Relaxed structures from a DFT study of Cu at the (10-12)[1-210] symmetric tilt grain boundary in hcp Ru

They can include metastable forms and reference structures, such as a clean host or a free molecule. Learned potentials proposed many of the starting structures, and made any amorphous part.

A bicrystal and its third vector (CuRu127), relaxed in r2SCAN:
128
Lattice="5.4082 6.3328 0 -5.4082 6.3328 0 0 0 25.343" pbc="T T T"
Ru 0.001 1.256 0
Ru -2.703 3.848 0
Ru 0.002 3.847 0
Ru 2.705 3.846 0
Ru -2.703 7.587 0
Ru 0.001 7.589 0
Ru 2.705 7.59 0
Ru 0 10.18 0
Ru -4.055 5.698 1.309
Ru -1.351 5.698 1.309
Ru 1.353 5.697 1.308
Ru 4.058 5.697 1.308
Ru -1.351 2.964 1.951
Ru 1.352 2.965 1.953
Ru -1.35 9.298 1.953
Ru 1.353 9.297 1.951
Ru 0.001 0.967 2.921
Ru -2.703 7.301 2.923
Ru 0.001 7.3 2.921
Ru 2.705 7.301 2.92
Ru -2.703 4.72 3.445
Ru 0.001 4.721 3.443
Ru 2.705 4.722 3.445
Ru 0.001 11.053 3.443
Ru -1.351 2.734 4.529
Ru 1.353 2.732 4.532
Ru -1.352 9.065 4.532
Ru 1.352 9.067 4.529
Ru -4.056 6.474 5.024
Ru -1.35 6.474 5.024
Ru 1.353 6.478 5.021
Ru 4.057 6.478 5.021
Ru -2.703 4.465 6.071
Ru 0.003 4.462 6.076
Ru 2.705 4.457 6.084
Ru 0 10.794 6.076
Ru 0 1.864 6.618
Ru -2.703 8.194 6.626
Ru 0.002 8.197 6.618
Ru 2.705 8.188 6.62
Ru -4.06 6.184 7.662
Ru -1.346 6.184 7.661
Ru 1.351 6.181 7.67
Ru 4.06 6.181 7.67
Ru -1.349 3.591 8.156
Ru 1.352 3.593 8.168
Ru -1.348 9.926 8.168
Ru 1.352 9.924 8.156
Ru 2.706 7.931 9.238
Ru 0.004 1.597 9.254
Ru -2.703 7.939 9.266
Ru -0.002 7.93 9.254
Ru 2.705 5.348 9.778
Ru -2.703 5.365 9.765
Ru -0.001 5.356 9.782
Ru 0.003 11.689 9.782
Ru -1.363 3.369 10.724
Ru 1.372 3.359 10.748
Ru -1.37 9.691 10.748
Ru 1.365 9.701 10.724
Ru -4.057 6.966 11.358
Ru -1.348 6.966 11.358
Ru 1.36 6.969 11.367
Ru 4.052 6.969 11.367
Ru -0.027 2.481 12.672
Ru 2.706 5.048 12.668
Ru -2.703 5.07 12.668
Ru 0.015 5.07 12.671
Cu -2.703 8.743 12.672
Ru 0.03 8.814 12.672
Ru 2.706 8.811 12.671
Ru -0.011 11.403 12.671
Ru -4.057 6.964 13.984
Ru -1.348 6.965 13.984
Ru 1.36 6.968 13.976
Ru 4.051 6.968 13.976
Ru -1.362 3.37 14.619
Ru 1.373 3.361 14.595
Ru -1.369 9.694 14.595
Ru 1.366 9.703 14.619
Ru 2.706 5.348 15.567
Ru -2.703 5.366 15.581
Ru -0.001 5.356 15.562
Ru 0.004 11.689 15.563
Ru 0.005 1.599 16.087
Ru -2.703 7.939 16.076
Ru -0.002 7.931 16.087
Ru 2.705 7.931 16.103
Ru -1.35 3.591 17.188
Ru 1.351 3.593 17.175
Ru -1.349 9.925 17.175
Ru 1.352 9.924 17.187
Ru -4.059 6.187 17.682
Ru -1.346 6.186 17.682
Ru 1.351 6.183 17.673
Ru 4.06 6.183 17.673
Ru 0 1.864 18.726
Ru -2.703 8.194 18.718
Ru 0.003 8.197 18.726
Ru 2.706 8.188 18.725
Ru -2.703 4.465 19.271
Ru 0.003 4.462 19.266
Ru 2.705 4.458 19.258
Ru 0 10.795 19.266
Ru -4.056 6.473 20.319
Ru -1.349 6.473 20.319
Ru 1.353 6.476 20.321
Ru 4.057 6.476 20.321
Ru -1.35 2.734 20.814
Ru 1.354 2.733 20.81
Ru -1.351 9.065 20.81
Ru 1.354 9.067 20.814
Ru -2.703 4.719 21.899
Ru 0.002 4.721 21.901
Ru 2.705 4.721 21.9
Ru 0.001 11.053 21.901
Ru 0.001 0.967 22.42
Ru -2.703 7.301 22.419
Ru 0.001 7.3 22.42
Ru 2.705 7.301 22.421
Ru -1.351 2.964 23.392
Ru 1.352 2.965 23.39
Ru -1.35 9.298 23.39
Ru 1.353 9.297 23.392
Ru -4.055 5.698 24.034
Ru -1.351 5.698 24.034
Ru 1.353 5.697 24.035
Ru 4.058 5.697 24.035

A bicrystal and its third vector (CuRu63), relaxed in r2SCAN:
64
Lattice="5.4082 0 0 2.7041 6.3328 0 0 0.0001 25.301" pbc="T T T"
Ru 2.706 1.264 0
Ru 5.41 1.259 0.001
Ru 2.705 3.849 0
Ru 5.41 3.851 0
Ru 4.057 5.704 1.308
Ru 6.763 5.704 1.308
Ru 1.353 2.972 1.953
Ru 4.058 2.972 1.953
Ru 2.706 0.971 2.925
Ru 5.41 0.97 2.921
Ru 2.706 4.721 3.45
Ru 5.41 4.727 3.447
Ru 1.354 2.737 4.53
Ru 4.058 2.737 4.53
Ru 1.356 0.149 5.023
Ru 4.056 0.149 5.023
Ru 2.706 4.469 6.075
Ru 5.41 4.46 6.084
Ru 2.706 1.863 6.63
Ru 5.41 1.869 6.619
Ru 4.065 6.188 7.664
Ru 6.755 6.188 7.664
Ru 4.056 3.598 8.163
Ru 6.763 3.598 8.163
Ru 2.706 1.605 9.25
Ru 5.41 1.593 9.261
Ru 2.706 5.352 9.758
Ru 5.41 5.368 9.808
Ru 4.086 3.371 10.736
Ru 6.734 3.371 10.736
Ru 1.344 0.641 11.343
Ru 4.067 0.641 11.343
Ru 5.41 5.067 12.648
Cu 5.41 2.419 12.651
Ru 2.706 2.476 12.651
Ru 2.706 5.055 12.652
Ru 1.344 0.641 13.96
Ru 4.067 0.641 13.96
Ru 4.086 3.371 14.566
Ru 6.734 3.371 14.566
Ru 2.706 5.351 15.543
Ru 5.41 5.368 15.494
Ru 5.41 1.593 16.041
Ru 2.706 1.604 16.052
Ru 4.057 3.598 17.138
Ru 6.763 3.598 17.138
Ru 4.065 6.188 17.637
Ru 6.755 6.187 17.637
Ru 2.706 1.862 18.672
Ru 5.41 1.868 18.682
Ru 2.706 4.468 19.227
Ru 5.41 4.459 19.218
Ru 1.356 0.149 20.279
Ru 4.056 0.149 20.279
Ru 1.354 2.736 20.772
Ru 4.058 2.736 20.772
Ru 2.706 4.721 21.853
Ru 5.41 4.727 21.854
Ru 2.706 0.971 22.377
Ru 5.41 0.969 22.38
Ru 1.353 2.971 23.349
Ru 4.058 2.971 23.349
Ru 4.057 5.705 23.994
Ru 6.763 5.705 23.994

A bicrystal and its third vector (CuRu31), relaxed in r2SCAN:
32
Lattice="2.7041 0 0 0 6.3328 0 0 0.0001 25.198" pbc="T T T"
Ru 0 1.261 0.001
Ru 0 3.85 0.001
Ru 1.352 5.707 1.308
Ru 1.352 2.972 1.953
Ru 0 0.969 2.925
Ru 0 4.722 3.453
Ru 1.352 2.738 4.528
Ru 1.352 0.153 5.021
Ru 0 4.463 6.085
Ru 0 1.865 6.629
Ru 1.352 6.186 7.662
Ru 1.352 3.598 8.166
Ru 0 1.598 9.259
Ru 0 5.36 9.792
Ru 1.352 3.38 10.732
Ru 1.352 0.65 11.303
Cu 0 2.404 12.6
Ru 0 5.017 12.599
Ru 1.352 0.65 13.897
Ru 1.352 3.38 14.468
Ru 0 5.36 15.408
Ru 0 1.598 15.94
Ru 1.352 3.598 17.034
Ru 1.352 6.187 17.538
Ru 0 1.865 18.571
Ru 0 4.463 19.115
Ru 1.352 0.153 20.179
Ru 1.352 2.738 20.672
Ru 0 4.722 21.747
Ru 0 0.969 22.275
Ru 1.352 2.972 23.247
Ru 1.352 5.707 23.892
